Relaxed crystal structures

ThRu3Si2 (P63/mcm), relaxed in r2SCAN:
{"group": "P6_3/mcm", "cell": {"a": 5.612, "c": 7.178}, "sites": [["Th", "2b", 0, 0, 0], ["Ru", "6g", 0.4766, 0, 0.25], ["Si", "4d", "1/3", "2/3", 0]]}

ThRu4B4 (I41/acd), relaxed in r2SCAN:
{"group": "I4_1/acd", "origin": 2, "cell": {"a": 7.534, "c": 15.165}, "sites": [["Th", "8b", 0, 0.25, 0.125], ["Ru", "32g", 0.1142, 0.1045, 0.9362], ["B", "32g", 0.8337, 0.1033, 0.9572]]}

ThScRu4 (F-43m), relaxed in r2SCAN:
{"group": "F-43m", "cell": {"a": 7.493}, "sites": [["Th", "4a", 0, 0, 0], ["Sc", "4c", 0.25, 0.25, 0.25], ["Ru", "16e", 0.6244, 0.6244, 0.6244]]}

ThSc3Ru4 (R-3m), relaxed in r2SCAN:
{"group": "R-3m", "cell": {"a": 4.633, "c": 22.715}, "sites": [["Th", "3a", 0, 0, 0], ["Sc", "3b", 0, 0, 0.5], ["Sc", "6c", 0, 0, 0.243], ["Ru", "6c", 0, 0, 0.125], ["Ru", "6c", 0, 0, 0.3758]]}

ThMg3Ru4 (R-3m), relaxed in r2SCAN:
{"group": "R-3m", "cell": {"a": 4.546, "c": 21.987}, "sites": [["Th", "3a", 0, 0, 0], ["Mg", "3b", 0, 0, 0.5], ["Mg", "6c", 0, 0, 0.2426], ["Ru", "6c", 0, 0, 0.1217], ["Ru", "6c", 0, 0, 0.3753]]}

MgRu (P4/mmm), relaxed in r2SCAN:
{"group": "P4/mmm", "cell": {"a": 2.757, "c": 4.132}, "sites": [["Mg", "1a", 0, 0, 0], ["Ru", "1d", 0.5, 0.5, 0.5]]}

Y2ThRu6 (R-3m), relaxed in r2SCAN:
{"group": "R-3m", "cell": {"a": 5.264, "c": 40.45}, "sites": [["Th", "6c", 0, 0, 0.0408], ["Y", "6c", 0, 0, 0.1817], ["Y", "6c", 0, 0, 0.2622], ["Ru", "9e", 0.5, 0, 0], ["Ru", "18h", 0.5033, 0.4967, 0.2215], ["Ru", "6c", 0, 0, 0.3905], ["Ru", "3b", 0, 0, 0.5]]}

Y2ThRu6 (C2/c), relaxed in r2SCAN:
{"group": "C2/c", "cell": {"a": 15.723, "b": 9.127, "c": 9.023, "beta": 90.06}, "sites": [["Th", "8f", 0.3343, 0.3334, 0.073], ["Y", "8f", -0.0006, 0.3357, 0.07], ["Y", "8f", 0.6659, 0.3314, 0.0637], ["Ru", "4a", 0, 0, 0], ["Ru", "8f", 0.3344, -0.0048, 0.0001], ["Ru", "4e", 0, 0.8298, 0.25], ["Ru", "8f", 0.3341, 0.831, 0.2467], ["Ru", "8f", 0.0846, 0.0869, 0.2497], ["Ru", "8f", 0.4191, 0.0842, 0.2518], ["Ru", "8f", 0.7517, 0.085, 0.2486]]}

Y2ThRu6 (C2/m), relaxed in r2SCAN:
{"group": "C2/m", "cell": {"a": 27.161, "b": 5.263, "c": 9.125, "beta": 96.58}, "sites": [["Th", "4i", 0.0245, 0, 0.3406], ["Th", "4i", 0.1916, 0, 0.7339], ["Y", "4i", 0.0236, 0.5, 0.8436], ["Y", "4i", 0.1464, 0, 0.3831], ["Y", "4i", 0.1452, 0.5, 0.8855], ["Y", "4i", 0.1877, 0.5, 0.2309], ["Ru", "2a", 0, 0, 0], ["Ru", "2d", 0, 0.5, 0.5], ["Ru", "4i", 0.0836, 0, 0.8589], ["Ru", "4i", 0.0845, 0.5, 0.3593], ["Ru", "8j", 0.0839, 0.258, 0.1121], ["Ru", "8j", 0.0844, 0.2489, 0.6168], ["Ru", "4i", 0.1648, 0, 0.0602], ["Ru", "4i", 0.1654, 0.5, 0.5557], ["Ru", "4i", 0.2478, 0, 0.2497], ["Ru", "4e", 0.25, 0.25, 0], ["Ru", "4f", 0.25, 0.25, 0.5]]}

Y2ThRu6 (C2/c), relaxed in r2SCAN:
{"group": "C2/c", "cell": {"a": 15.727, "b": 9.123, "c": 10.437, "beta": 120.15}, "sites": [["Th", "8f", 0.6082, 0.0844, 0.0742], ["Y", "8f", 0.2695, 0.0836, 0.0622], ["Y", "8f", 0.9406, 0.0815, 0.07], ["Ru", "4d", 0.25, 0.75, 0], ["Ru", "8f", 0.585, 0.7454, 0.0003], ["Ru", "4e", 0, 0.5804, 0.25], ["Ru", "8f", 0.3348, 0.5797, 0.2524], ["Ru", "8f", 0.0853, 0.8367, 0.2523], ["Ru", "8f", 0.4178, 0.8333, 0.2472], ["Ru", "8f", 0.7519, 0.8348, 0.2503]]}

Y2ThRu6 (C2/c), relaxed in PBEsol:
{"group": "C2/c", "cell": {"a": 15.765, "b": 9.02, "c": 10.317, "beta": 120.55}, "sites": [["Th", "8f", 0.2729, 0.0829, 0.0709], ["Y", "8f", 0.6036, 0.0849, 0.0625], ["Y", "8f", 0.941, 0.083, 0.0695], ["Ru", "4d", 0.25, 0.75, 0], ["Ru", "8f", 0.5799, 0.7515, 0.0001], ["Ru", "4e", 0, 0.5798, 0.25], ["Ru", "8f", 0.3343, 0.5796, 0.2497], ["Ru", "8f", 0.0831, 0.8356, 0.2463], ["Ru", "8f", 0.4189, 0.8339, 0.2516], ["Ru", "8f", 0.7519, 0.8355, 0.2515]]}
